Relaxed structures from a DFT study of Te on Se's site in free-standing monolayer GaSe

They can include metastable forms and reference structures, such as a clean host or a free molecule. Learned potentials proposed many of the starting structures, and made any amorphous part.

A slab (Ga72Se71Te, charge -1, net moment 1 μB), relaxed in HSE06:
144
Lattice="22.6561 0 0 -11.328 19.6207 0 0 0 21" pbc="T T F"
Se 3.77 2.182 8.022
Se 7.552 2.179 7.988
Se 11.328 2.179 7.982
Se 15.104 2.179 7.988
Se 18.886 2.182 8.02
Se -1.887 5.444 8.02
Se 1.887 5.444 8.022
Se 5.662 5.449 7.993
Se 9.44 5.45 7.982
Se 13.217 5.45 7.982
Se 16.994 5.449 7.992
Se -3.775 8.721 7.988
Se 0 8.714 8.004
Se 3.775 8.721 7.988
Se 7.552 8.72 7.982
Se 11.328 8.72 7.978
Se 15.105 8.72 7.982
Se -5.663 11.991 7.982
Se -1.887 11.989 7.99
Se 1.887 11.989 7.99
Se 5.663 11.991 7.982
Se 9.44 11.991 7.982
Se 13.216 11.991 7.982
Se -7.551 15.262 7.988
Se -3.777 15.262 7.991
Se 0 15.261 7.988
Se 3.777 15.262 7.991
Se 7.551 15.262 7.988
Se 11.328 15.263 7.993
Se -9.445 18.535 8.022
Se -5.67 18.534 8.004
Se -1.89 18.531 7.991
Se 1.89 18.531 7.991
Se 5.67 18.534 8.004
Se 9.445 18.535 8.021
Se 0 2.18 8.081
Ga 7.553 0.002 9.147
Ga 11.328 0.001 9.14
Ga 15.103 0.002 9.146
Ga 5.672 3.272 9.15
Ga 9.442 3.27 9.134
Ga 13.214 3.27 9.134
Ga 16.985 3.272 9.149
Ga -3.781 6.546 9.149
Ga 3.782 6.546 9.149
Ga 7.554 6.541 9.138
Ga 11.328 6.541 9.132
Ga 15.103 6.541 9.138
Ga -5.665 9.812 9.134
Ga -1.89 9.81 9.146
Ga 1.89 9.81 9.146
Ga 5.665 9.812 9.134
Ga 9.441 9.81 9.132
Ga 13.216 9.81 9.132
Ga -7.551 13.079 9.135
Ga -3.777 13.08 9.14
Ga 0 13.081 9.141
Ga 3.777 13.08 9.14
Ga 7.551 13.079 9.134
Ga 11.328 13.079 9.138
Ga -9.438 16.343 9.149
Ga -5.665 16.349 9.146
Ga 5.665 16.349 9.146
Ga 9.438 16.343 9.15
Ga -1.887 16.35 9.141
Ga 1.888 16.35 9.141
Ga 3.775 0 9.171
Ga 18.881 0.001 9.169
Ga 1.903 3.279 9.201
Ga 20.754 3.279 9.2
Ga 0 6.54 9.17
Ga 11.328 19.604 9.201
Ga 7.558 -0.001 11.605
Ga 11.328 0 11.6
Ga 15.098 -0.001 11.605
Ga 5.693 3.275 11.607
Ga 9.449 3.273 11.593
Ga 13.207 3.273 11.593
Ga 16.963 3.275 11.606
Ga 0 6.549 11.629
Ga 7.558 6.544 11.597
Ga 11.328 6.541 11.59
Ga 15.099 6.543 11.597
Ga 3.795 6.563 11.606
Ga 18.862 6.563 11.606
Ga -1.89 9.816 11.605
Ga 1.89 9.816 11.605
Ga 5.67 9.817 11.592
Ga 9.441 9.81 11.59
Ga 13.215 9.81 11.591
Ga 16.986 9.817 11.593
Ga -3.776 13.081 11.599
Ga 0 13.082 11.599
Ga 3.776 13.081 11.599
Ga 7.55 13.072 11.592
Ga 11.328 13.074 11.597
Ga 15.106 13.072 11.593
Ga -5.66 16.346 11.605
Ga 5.66 16.346 11.605
Ga 9.43 16.323 11.607
Ga 13.226 16.323 11.607
Ga -1.887 16.35 11.6
Ga 1.887 16.35 11.599
Ga -7.544 19.617 11.629
Ga 7.545 19.616 11.628
Ga 1.957 3.31 11.658
Ga 20.698 3.311 11.657
Ga 11.329 19.54 11.658
Se 11.328 2.181 12.75
Se 9.445 5.452 12.746
Se 13.211 5.452 12.746
Se 7.556 8.724 12.746
Se 11.328 8.72 12.743
Se 15.101 8.724 12.746
Se -5.665 11.99 12.75
Se 5.665 11.99 12.749
Se 9.439 11.985 12.746
Se 13.217 11.985 12.746
Se 3.833 2.181 12.783
Se 7.574 2.181 12.757
Se 15.081 2.181 12.756
Se 18.823 2.181 12.782
Se -1.917 5.499 12.782
Se 1.918 5.5 12.782
Se 5.676 5.458 12.758
Se 16.98 5.457 12.757
Se -3.788 8.739 12.756
Se 0 8.736 12.764
Se 3.788 8.74 12.756
Se -1.888 11.996 12.754
Se 1.888 11.996 12.754
Se -7.541 15.241 12.757
Se 7.541 15.24 12.757
Se 11.328 15.246 12.758
Se -3.771 15.258 12.754
Se 0 15.261 12.753
Se 3.772 15.258 12.754
Se -9.412 18.481 12.783
Se -5.65 18.523 12.764
Se -1.883 18.528 12.754
Se 1.884 18.528 12.754
Se 5.651 18.523 12.763
Se 9.412 18.481 12.783
Te 0 2.18 13.022

A slab (Ga72Se71Te, charge -2), relaxed in HSE06:
144
Lattice="22.6561 0 0 -11.328 19.6207 0 0 0 21" pbc="T T F"
Se 3.921 2.018 7.567
Se 1.819 5.662 7.55
Se 7.613 2.154 7.783
Se 11.372 2.173 7.822
Se 5.637 5.433 7.773
Se 9.447 5.443 7.794
Se 13.233 5.448 7.847
Se 7.55 8.731 7.794
Se 11.334 8.725 7.829
Se 3.785 8.786 7.778
Se 1.888 12.023 7.829
Se 5.68 12.033 7.822
Se 9.446 12.008 7.848
Se -1.861 18.515 7.831
Se 15.155 2.181 7.872
Se 17.012 5.446 7.882
Se -3.773 8.711 7.875
Se 15.11 8.718 7.862
Se -0.034 8.759 7.851
Se -5.664 11.992 7.873
Se -1.895 12.006 7.854
Se 13.217 11.999 7.864
Se -3.767 15.249 7.856
Se -7.56 15.271 7.879
Se 0.013 15.269 7.851
Se 3.8 15.287 7.86
Se 7.579 15.305 7.874
Se 11.335 15.283 7.886
Se -5.649 18.484 7.859
Se 1.923 18.538 7.86
Se 5.713 18.559 7.909
Se 18.984 2.208 8.024
Se 0.18 2.287 8.022
Se -1.882 5.396 7.991
Se -9.483 18.567 7.999
Se 9.518 18.61 8.027
Ga 5.599 3.201 8.872
Ga 9.452 3.253 8.95
Ga 3.68 6.516 8.866
Ga 7.517 6.521 8.917
Ga 5.654 9.828 8.949
Ga 7.563 -0.001 8.964
Ga 11.342 0.001 8.986
Ga 15.134 0.009 9.032
Ga 3.81 0.061 8.99
Ga 13.243 3.261 8.994
Ga 0.069 6.541 8.976
Ga 11.316 6.531 8.967
Ga 15.119 6.531 9.013
Ga -5.654 9.805 9.017
Ga -1.889 9.828 9.018
Ga 1.893 9.819 8.958
Ga 9.426 9.806 8.967
Ga 13.214 9.81 8.998
Ga -7.553 13.094 9.019
Ga -3.768 13.086 9.017
Ga 0.005 13.086 8.998
Ga 3.784 13.092 8.985
Ga 7.557 13.109 8.995
Ga 11.327 13.1 9.015
Ga -5.649 16.342 9.022
Ga -1.881 16.352 8.999
Ga 1.902 16.359 9.005
Ga 5.686 16.373 9.032
Ga 18.918 0.022 9.126
Ga 17.037 3.275 9.06
Ga 2.448 3.597 9.116
Ga -3.76 6.534 9.058
Ga -9.438 16.371 9.063
Ga 9.466 16.39 9.063
Ga 0.066 0.198 9.229
Ga -1.69 3.231 9.222
Ga 5.531 3.23 11.333
Ga 3.67 6.437 11.325
Ga 7.549 0.013 11.421
Ga 11.32 0.002 11.443
Ga 9.413 3.256 11.403
Ga 13.196 3.261 11.449
Ga 7.512 6.518 11.368
Ga 11.302 6.529 11.423
Ga 1.897 9.798 11.416
Ga 5.636 9.79 11.402
Ga 9.417 9.794 11.423
Ga 3.773 13.07 11.442
Ga 7.533 13.067 11.45
Ga 15.099 0 11.489
Ga 3.787 0.07 11.463
Ga 1.629 3.093 11.52
Ga 16.958 3.267 11.508
Ga -3.778 6.546 11.506
Ga 0.064 6.509 11.45
Ga 15.103 6.534 11.469
Ga -5.66 9.809 11.473
Ga -1.886 9.811 11.47
Ga 13.206 9.805 11.453
Ga -7.552 13.085 11.475
Ga -3.768 13.084 11.473
Ga 0.004 13.076 11.455
Ga 11.322 13.084 11.471
Ga -9.436 16.349 11.512
Ga -5.659 16.35 11.474
Ga 1.887 16.349 11.46
Ga 5.661 16.346 11.49
Ga 9.42 16.325 11.511
Ga -1.888 16.354 11.456
Ga 7.543 19.616 11.578
Ga -0.024 0.077 11.717
Ga -1.839 3.214 11.71
Se 7.522 2.198 12.523
Se 5.62 5.426 12.463
Se 9.406 5.446 12.548
Se 3.773 8.678 12.519
Se 7.53 8.693 12.548
Se 11.302 2.184 12.586
Se 15.051 2.181 12.639
Se -1.88 5.516 12.646
Se 13.188 5.45 12.59
Se -3.783 8.743 12.643
Se 0.01 8.731 12.581
Se 11.308 8.709 12.581
Se 15.091 8.722 12.612
Se -5.663 11.991 12.62
Se -1.881 11.999 12.622
Se 1.892 11.982 12.589
Se 5.652 11.963 12.585
Se 9.425 11.967 12.591
Se 13.211 11.978 12.613
Se -7.536 15.243 12.645
Se 3.764 15.244 12.612
Se 7.525 15.214 12.64
Se -3.762 15.259 12.624
Se 0 15.259 12.606
Se -5.643 18.53 12.588
Se -1.89 18.536 12.592
Se 1.869 18.527 12.612
Se 3.809 2.174 12.671
Se 18.772 2.183 12.713
Se 1.893 5.46 12.652
Se 16.969 5.461 12.653
Se 11.325 15.236 12.656
Se 9.386 18.437 12.717
Se -9.378 18.507 12.654
Se 5.622 18.507 12.674
Te -0.26 2.04 13.45

A slab (Ga72Se71Te, charge +2), relaxed in rev-vdW-DF2:
144
Lattice="22.7553 0 0 -11.3777 19.7067 0 0 0 21" pbc="T T F"
Se 11.388 2.184 7.934
Se 15.167 2.173 7.946
Se 5.691 5.473 7.94
Se 9.488 5.471 7.928
Se 13.27 5.465 7.932
Se 3.793 8.749 7.935
Se 7.589 8.744 7.946
Se 11.386 8.747 7.928
Se 15.168 8.759 7.945
Se -5.684 12.043 7.925
Se -1.888 12.042 7.935
Se 1.896 12.036 7.936
Se 13.285 12.036 7.929
Se -7.584 15.315 7.946
Se 0.011 15.316 7.939
Se 3.792 15.326 7.947
Se 1.907 18.604 7.934
Se 5.696 18.61 7.948
Se 0.013 2.176 8.017
Se 3.783 2.193 7.99
Se 7.592 2.194 7.984
Se 18.977 2.173 7.999
Se -1.877 5.455 8.028
Se 1.909 5.459 7.968
Se 17.062 5.463 8.005
Se -3.785 8.767 7.985
Se 0.014 8.753 7.964
Se 5.684 12.034 7.973
Se 9.494 12.034 7.976
Se -3.786 15.313 7.958
Se 7.588 15.332 7.974
Se 11.387 15.326 7.954
Se -9.491 18.61 7.978
Se -5.696 18.605 8.009
Se -1.881 18.602 7.984
Se 9.495 18.614 7.965
Ga 3.771 0.003 9.15
Ga 7.599 -0.001 9.125
Ga 11.41 0.003 9.123
Ga 17.053 3.25 9.13
Ga 5.688 3.301 9.132
Ga 9.511 3.296 9.119
Ga 13.275 3.281 9.12
Ga -3.789 6.575 9.126
Ga 0.039 6.574 9.148
Ga 3.806 6.571 9.133
Ga 7.593 6.553 9.121
Ga 11.377 6.564 9.117
Ga 15.138 6.576 9.119
Ga 5.688 9.829 9.117
Ga 9.493 9.825 9.114
Ga -1.871 9.87 9.128
Ga 1.916 9.856 9.129
Ga 13.266 9.854 9.117
Ga 17.051 9.872 9.118
Ga -3.787 13.116 9.124
Ga 0.007 13.131 9.125
Ga 3.776 13.139 9.121
Ga 7.587 13.133 9.114
Ga 11.405 13.134 9.119
Ga 15.177 13.122 9.12
Ga -9.471 16.41 9.133
Ga -5.689 16.388 9.128
Ga -1.879 16.394 9.124
Ga 1.896 16.421 9.125
Ga 5.678 16.426 9.128
Ga 9.496 16.423 9.132
Ga 3.795 19.691 9.13
Ga 1.902 3.292 9.189
Ga 20.871 3.255 9.184
Ga 7.59 19.675 9.151
Ga 11.376 19.687 9.189
Ga 3.778 -0.001 11.613
Ga 11.41 0.003 11.584
Ga 1.945 3.318 11.648
Ga 5.71 3.303 11.593
Ga 9.517 3.297 11.58
Ga 13.268 3.282 11.579
Ga 17.03 3.251 11.595
Ga 20.824 3.282 11.65
Ga -3.802 6.595 11.599
Ga 0.04 6.582 11.61
Ga 3.819 6.59 11.59
Ga 7.598 6.555 11.58
Ga 11.377 6.565 11.575
Ga 15.134 6.578 11.583
Ga 5.692 9.834 11.579
Ga 9.494 9.824 11.577
Ga -1.873 9.875 11.591
Ga 1.918 9.861 11.588
Ga 13.265 9.853 11.575
Ga 17.047 9.877 11.581
Ga -3.787 13.116 11.583
Ga 0.007 13.133 11.583
Ga 3.775 13.139 11.583
Ga 7.585 13.127 11.582
Ga 11.405 13.129 11.582
Ga 15.179 13.116 11.578
Ga -9.461 16.39 11.592
Ga -5.686 16.384 11.592
Ga -1.878 16.394 11.586
Ga 1.895 16.421 11.584
Ga 5.674 16.423 11.59
Ga 9.486 16.403 11.592
Ga 11.375 19.638 11.648
Ga -3.774 19.704 11.595
Ga 3.79 19.69 11.589
Ga 7.583 19.671 11.61
Se 7.614 2.196 12.733
Se -1.905 5.508 12.74
Se 17.049 5.471 12.711
Se 7.593 8.748 12.749
Se -3.798 8.786 12.731
Se 5.686 12.033 12.727
Se 9.492 12.028 12.719
Se 7.578 15.311 12.74
Se -5.679 18.595 12.725
Se -1.875 18.6 12.729
Se 3.846 2.191 12.782
Se 11.387 2.186 12.768
Se 15.144 2.175 12.77
Se 18.916 2.171 12.77
Se 1.939 5.516 12.801
Se 5.704 5.482 12.776
Se 9.493 5.474 12.769
Se 13.264 5.467 12.765
Se 11.386 8.748 12.763
Se 0.014 8.773 12.767
Se 3.807 8.768 12.778
Se 15.164 8.763 12.753
Se -5.686 12.042 12.777
Se -1.888 12.049 12.777
Se 1.897 12.042 12.774
Se 13.285 12.031 12.768
Se -7.574 15.294 12.77
Se -3.781 15.309 12.754
Se 0.011 15.316 12.771
Se 3.787 15.322 12.763
Se 11.386 15.31 12.762
Se -9.458 18.558 12.793
Se 1.901 18.601 12.778
Se 5.678 18.599 12.785
Se 9.462 18.559 12.806
Te 0.013 2.177 13.075

A slab (Ga72Se71Te, charge +1, net moment 1 μB), relaxed in rev-vdW-DF2:
144
Lattice="22.7553 0 0 -11.3777 19.7067 0 0 0 21" pbc="T T F"
Se 11.377 2.188 7.936
Se 5.689 5.475 7.946
Se 9.479 5.475 7.936
Se 13.268 5.472 7.941
Se 7.585 8.756 7.94
Se 11.375 8.757 7.931
Se 15.165 8.761 7.939
Se -5.687 12.044 7.93
Se -1.895 12.047 7.945
Se 5.687 12.044 7.943
Se 9.478 12.04 7.944
Se 13.272 12.039 7.939
Se 0.003 15.328 7.939
Se 3.792 15.331 7.946
Se 7.58 15.329 7.948
Se 1.898 18.61 7.942
Se 0.003 2.189 8.029
Se 3.785 2.2 7.987
Se 7.586 2.195 7.958
Se 15.166 2.183 7.951
Se 18.97 2.185 7.988
Se -1.891 5.461 8.013
Se 1.902 5.464 7.982
Se 17.061 5.47 7.982
Se -3.794 8.765 7.971
Se 0.004 8.755 7.986
Se 3.796 8.757 7.952
Se 1.896 12.046 7.953
Se -7.585 15.322 7.974
Se -3.787 15.324 7.953
Se 11.371 15.327 7.97
Se -9.493 18.621 8.006
Se -5.693 18.618 7.998
Se -1.891 18.611 7.957
Se 5.692 18.613 7.956
Se 9.483 18.617 7.977
Ga 7.604 0.011 9.132
Ga 11.389 0.005 9.125
Ga 5.698 3.298 9.139
Ga 9.493 3.293 9.122
Ga 13.266 3.284 9.121
Ga 17.053 3.268 9.135
Ga 3.806 6.573 9.139
Ga 7.589 6.569 9.124
Ga 11.371 6.572 9.118
Ga 15.148 6.577 9.122
Ga 18.955 6.576 9.134
Ga 9.482 9.847 9.118
Ga 13.263 9.849 9.118
Ga -1.896 9.87 9.132
Ga 1.913 9.862 9.132
Ga 5.697 9.855 9.121
Ga 17.049 9.865 9.122
Ga -3.796 13.131 9.126
Ga 0.001 13.146 9.127
Ga 3.796 13.144 9.124
Ga 7.583 13.136 9.121
Ga 11.375 13.123 9.123
Ga 15.17 13.115 9.122
Ga -5.678 16.41 9.132
Ga -1.885 16.418 9.127
Ga 1.896 16.423 9.126
Ga 5.685 16.422 9.132
Ga 9.465 16.419 9.137
Ga 13.268 16.412 9.137
Ga 3.79 19.699 9.132
Ga 3.787 0.015 9.156
Ga 1.904 3.292 9.195
Ga 20.852 3.271 9.192
Ga 0.017 6.566 9.155
Ga 7.578 19.695 9.156
Ga 11.36 19.7 9.194
Ga 3.793 0.012 11.618
Ga 7.609 0.011 11.594
Ga 11.389 0.004 11.584
Ga 5.721 3.299 11.597
Ga 9.499 3.294 11.581
Ga 13.259 3.284 11.58
Ga 17.029 3.269 11.595
Ga 0.018 6.573 11.616
Ga 3.82 6.593 11.596
Ga 7.593 6.572 11.583
Ga 11.371 6.574 11.577
Ga 15.143 6.58 11.583
Ga 18.942 6.596 11.598
Ga 9.483 9.846 11.577
Ga 13.262 9.848 11.577
Ga -1.897 9.874 11.593
Ga 1.914 9.867 11.593
Ga 5.701 9.861 11.58
Ga 17.044 9.87 11.581
Ga -3.796 13.131 11.584
Ga 0.001 13.147 11.586
Ga 3.796 13.144 11.584
Ga 7.58 13.13 11.58
Ga 11.375 13.117 11.583
Ga 15.173 13.109 11.581
Ga -5.675 16.406 11.594
Ga -1.884 16.417 11.586
Ga 1.895 16.422 11.585
Ga 5.681 16.418 11.591
Ga 9.454 16.398 11.596
Ga 13.278 16.391 11.599
Ga 3.785 19.698 11.591
Ga 7.571 19.691 11.613
Ga 1.951 3.32 11.653
Ga 20.803 3.298 11.652
Ga 11.358 19.645 11.652
Se 17.047 5.478 12.739
Se -7.574 15.3 12.749
Se -5.674 18.607 12.744
Se 3.85 2.198 12.797
Se 7.612 2.197 12.766
Se 11.378 2.19 12.769
Se 15.141 2.184 12.768
Se 18.904 2.182 12.79
Se -1.921 5.517 12.767
Se 1.932 5.522 12.8
Se 5.705 5.484 12.779
Se 9.486 5.478 12.765
Se 13.262 5.474 12.759
Se -3.808 8.785 12.75
Se 0.004 8.776 12.755
Se 3.81 8.778 12.769
Se 7.59 8.76 12.761
Se 11.375 8.757 12.764
Se 15.161 8.764 12.761
Se -5.688 12.043 12.776
Se 5.689 12.043 12.761
Se 9.477 12.035 12.757
Se 13.273 12.033 12.762
Se -1.896 12.055 12.771
Se 1.897 12.053 12.762
Se -3.781 15.32 12.764
Se 0.003 15.328 12.773
Se 3.787 15.326 12.768
Se 7.568 15.306 12.772
Se 11.37 15.31 12.754
Se -9.46 18.567 12.776
Se -1.884 18.608 12.76
Se 1.892 18.607 12.772
Se 5.673 18.602 12.782
Se 9.447 18.562 12.803
Te 0.003 2.189 13.07

A slab (Ga72Se71Te), relaxed in rev-vdW-DF2:
144
Lattice="22.7553 0 0 -11.3777 19.7067 0 0 0 21" pbc="T T F"
Se 11.378 8.759 7.948
Se 0.001 2.19 8.047
Se 3.787 2.191 7.986
Se 7.586 2.188 7.955
Se 11.378 2.188 7.951
Se 15.171 2.188 7.956
Se 18.97 2.192 7.988
Se -1.895 5.468 7.987
Se 1.895 5.468 7.986
Se 5.688 5.473 7.958
Se 9.481 5.474 7.95
Se 13.275 5.473 7.951
Se 17.068 5.473 7.959
Se -3.791 8.759 7.956
Se 0 8.753 7.97
Se 3.792 8.76 7.955
Se 7.585 8.759 7.95
Se 15.171 8.758 7.951
Se -5.687 12.044 7.952
Se -1.895 12.042 7.959
Se 1.895 12.042 7.959
Se 5.688 12.044 7.951
Se 9.481 12.044 7.951
Se 13.274 12.044 7.951
Se -7.583 15.329 7.956
Se -3.793 15.329 7.959
Se 0 15.328 7.958
Se 3.793 15.329 7.96
Se 7.584 15.329 7.957
Se 11.378 15.329 7.959
Se -9.486 18.616 7.988
Se -5.694 18.615 7.97
Se -1.898 18.611 7.959
Se 1.898 18.612 7.96
Se 5.694 18.615 7.97
Se 9.486 18.617 7.988
Ga 7.586 0.001 9.141
Ga 11.377 0.001 9.135
Ga 15.17 0.001 9.141
Ga 5.697 3.286 9.142
Ga 9.484 3.285 9.13
Ga 13.273 3.284 9.131
Ga 17.059 3.286 9.144
Ga 3.799 6.575 9.142
Ga 7.587 6.57 9.131
Ga 11.378 6.57 9.128
Ga 15.169 6.569 9.132
Ga 18.957 6.575 9.143
Ga -5.689 9.855 9.131
Ga -1.897 9.853 9.141
Ga 1.898 9.853 9.14
Ga 5.69 9.855 9.131
Ga 9.482 9.853 9.128
Ga 13.274 9.853 9.129
Ga -7.584 13.137 9.131
Ga -3.793 13.138 9.135
Ga 0 13.138 9.137
Ga 3.793 13.137 9.135
Ga 7.585 13.137 9.132
Ga 11.378 13.136 9.133
Ga -5.689 16.421 9.141
Ga -1.896 16.422 9.137
Ga 1.896 16.422 9.138
Ga 5.69 16.421 9.141
Ga 9.48 16.415 9.144
Ga 13.276 16.414 9.144
Ga 3.792 0 9.161
Ga 18.963 0 9.161
Ga 1.911 3.293 9.193
Ga 20.846 3.293 9.196
Ga 0 6.569 9.16
Ga 11.378 19.691 9.196
Ga 7.591 0 11.599
Ga 11.377 0.001 11.594
Ga 15.164 0 11.6
Ga 5.72 3.287 11.599
Ga 9.49 3.286 11.588
Ga 13.266 3.286 11.589
Ga 17.036 3.288 11.6
Ga -0.001 6.576 11.618
Ga 3.81 6.594 11.599
Ga 7.591 6.572 11.589
Ga 11.377 6.571 11.586
Ga 15.165 6.572 11.591
Ga 18.944 6.594 11.6
Ga -5.694 9.86 11.589
Ga -1.899 9.858 11.599
Ga 1.899 9.858 11.599
Ga 5.694 9.86 11.589
Ga 9.483 9.852 11.586
Ga 13.272 9.852 11.587
Ga -7.582 13.13 11.589
Ga -3.793 13.138 11.593
Ga 0 13.14 11.595
Ga 3.793 13.137 11.594
Ga 7.582 13.13 11.589
Ga 11.378 13.131 11.591
Ga -5.686 16.417 11.599
Ga -1.894 16.421 11.595
Ga 1.895 16.421 11.596
Ga 5.686 16.417 11.6
Ga 9.469 16.394 11.601
Ga 13.287 16.393 11.601
Ga -7.579 19.702 11.618
Ga 7.578 19.703 11.618
Ga 1.959 3.321 11.651
Ga 20.797 3.321 11.653
Ga 11.378 19.634 11.653
Se 3.849 2.189 12.798
Se 7.608 2.19 12.779
Se 11.378 2.19 12.772
Se 15.148 2.19 12.78
Se 18.907 2.189 12.8
Se -1.926 5.523 12.8
Se 1.924 5.523 12.798
Se 5.7 5.48 12.774
Se 9.485 5.476 12.767
Se 13.269 5.476 12.768
Se 17.055 5.481 12.777
Se -3.804 8.778 12.78
Se 0 8.772 12.782
Se 3.804 8.778 12.779
Se 7.589 8.761 12.767
Se 11.378 8.758 12.767
Se 15.167 8.761 12.768
Se -5.689 12.043 12.772
Se -1.896 12.048 12.775
Se 1.897 12.047 12.775
Se 5.689 12.043 12.772
Se 9.481 12.038 12.768
Se 13.275 12.039 12.768
Se -7.573 15.308 12.78
Se -3.788 15.325 12.775
Se 0 15.327 12.776
Se 3.789 15.324 12.775
Se 7.574 15.308 12.78
Se 11.378 15.314 12.777
Se -9.453 18.562 12.8
Se -5.677 18.605 12.783
Se -1.892 18.61 12.775
Se 1.892 18.61 12.775
Se 5.677 18.605 12.784
Se 9.453 18.563 12.8
Te 0.002 2.19 13.052

A slab (Ga72Se71Te, charge -1, net moment 1 μB), relaxed in rev-vdW-DF2:
144
Lattice="22.7553 0 0 -11.3777 19.7067 0 0 0 21" pbc="T T F"
Se 9.484 5.475 7.95
Se 7.587 8.76 7.95
Se 11.381 8.76 7.948
Se 3.787 2.193 7.991
Se 7.587 2.189 7.957
Se 11.381 2.189 7.951
Se 15.174 2.19 7.96
Se 18.972 2.193 7.994
Se -1.893 5.468 7.993
Se 1.897 5.468 7.991
Se 5.689 5.474 7.96
Se 13.278 5.475 7.952
Se 17.071 5.474 7.963
Se -3.789 8.76 7.959
Se 0.002 8.753 7.973
Se 3.793 8.76 7.957
Se 15.174 8.76 7.953
Se -5.685 12.045 7.953
Se -1.893 12.043 7.96
Se 1.897 12.043 7.959
Se 5.69 12.046 7.951
Se 9.484 12.046 7.952
Se 13.277 12.046 7.952
Se -7.582 15.33 7.959
Se -3.791 15.33 7.96
Se 0.003 15.329 7.958
Se 3.796 15.331 7.96
Se 7.587 15.331 7.96
Se 11.38 15.332 7.963
Se -9.485 18.618 7.993
Se -5.692 18.617 7.973
Se -1.896 18.613 7.959
Se 1.901 18.613 7.961
Se 5.697 18.617 7.974
Se 9.489 18.618 7.994
Se 0.003 2.192 8.051
Ga 7.589 0.002 9.141
Ga 11.38 0.002 9.135
Ga 15.172 0.003 9.143
Ga 5.699 3.288 9.143
Ga 9.486 3.286 9.129
Ga 13.274 3.286 9.131
Ga 17.062 3.288 9.147
Ga -3.796 6.576 9.147
Ga 3.8 6.576 9.143
Ga 7.589 6.571 9.13
Ga 11.38 6.571 9.127
Ga 15.171 6.571 9.134
Ga -5.688 9.856 9.132
Ga -1.895 9.855 9.142
Ga 1.9 9.855 9.141
Ga 5.693 9.856 9.129
Ga 9.485 9.855 9.127
Ga 13.276 9.855 9.128
Ga -7.582 13.138 9.132
Ga -3.791 13.139 9.135
Ga 0.002 13.14 9.137
Ga 3.795 13.139 9.134
Ga 7.587 13.137 9.131
Ga 11.38 13.138 9.134
Ga -9.477 16.416 9.147
Ga -5.687 16.422 9.142
Ga -1.894 16.423 9.137
Ga 1.898 16.424 9.137
Ga 5.692 16.423 9.143
Ga 9.482 16.416 9.147
Ga 3.794 0.002 9.164
Ga 18.966 0.002 9.166
Ga 1.913 3.294 9.2
Ga 20.848 3.294 9.199
Ga 0.003 6.57 9.164
Ga 11.38 19.693 9.199
Ga 7.594 0.001 11.602
Ga 11.38 0.001 11.595
Ga 15.167 0.001 11.604
Ga 5.722 3.29 11.602
Ga 9.492 3.288 11.589
Ga 13.268 3.288 11.591
Ga 17.038 3.29 11.606
Ga 0.002 6.578 11.624
Ga 3.814 6.595 11.602
Ga 7.594 6.574 11.591
Ga 11.38 6.572 11.587
Ga 15.167 6.573 11.594
Ga 18.946 6.594 11.606
Ga -5.692 9.861 11.592
Ga -1.897 9.86 11.602
Ga 1.902 9.86 11.602
Ga 5.697 9.861 11.589
Ga 9.485 9.854 11.587
Ga 13.275 9.854 11.589
Ga -7.58 13.131 11.591
Ga -3.79 13.139 11.596
Ga 0.002 13.141 11.597
Ga 3.795 13.139 11.595
Ga 7.585 13.131 11.591
Ga 11.38 13.133 11.594
Ga -5.683 16.419 11.602
Ga -1.892 16.423 11.597
Ga 1.897 16.423 11.597
Ga 5.688 16.419 11.604
Ga 9.472 16.395 11.606
Ga 13.287 16.395 11.605
Ga -7.576 19.704 11.624
Ga 7.581 19.704 11.627
Ga 1.963 3.323 11.659
Ga 20.797 3.323 11.658
Ga 11.38 19.634 11.658
Se 3.853 2.193 12.803
Se 7.611 2.192 12.78
Se 11.379 2.192 12.773
Se 15.149 2.192 12.782
Se 18.908 2.192 12.807
Se -1.923 5.524 12.806
Se 1.929 5.525 12.803
Se 5.704 5.483 12.777
Se 9.488 5.477 12.768
Se 13.271 5.477 12.769
Se 17.056 5.483 12.782
Se -3.802 8.779 12.782
Se 0.003 8.775 12.786
Se 3.807 8.779 12.78
Se 7.591 8.763 12.768
Se 11.38 8.76 12.767
Se 15.169 8.763 12.77
Se -5.687 12.044 12.774
Se -1.894 12.049 12.777
Se 1.899 12.049 12.777
Se 5.692 12.043 12.772
Se 9.483 12.039 12.769
Se 13.277 12.039 12.77
Se -7.572 15.309 12.782
Se -3.786 15.327 12.777
Se 0.002 15.329 12.776
Se 3.79 15.326 12.777
Se 7.576 15.308 12.782
Se 11.38 15.314 12.782
Se -9.452 18.563 12.806
Se -5.673 18.606 12.786
Se -1.89 18.611 12.777
Se 1.894 18.611 12.777
Se 5.678 18.606 12.788
Se 9.456 18.563 12.807
Te 0.003 2.191 13.052
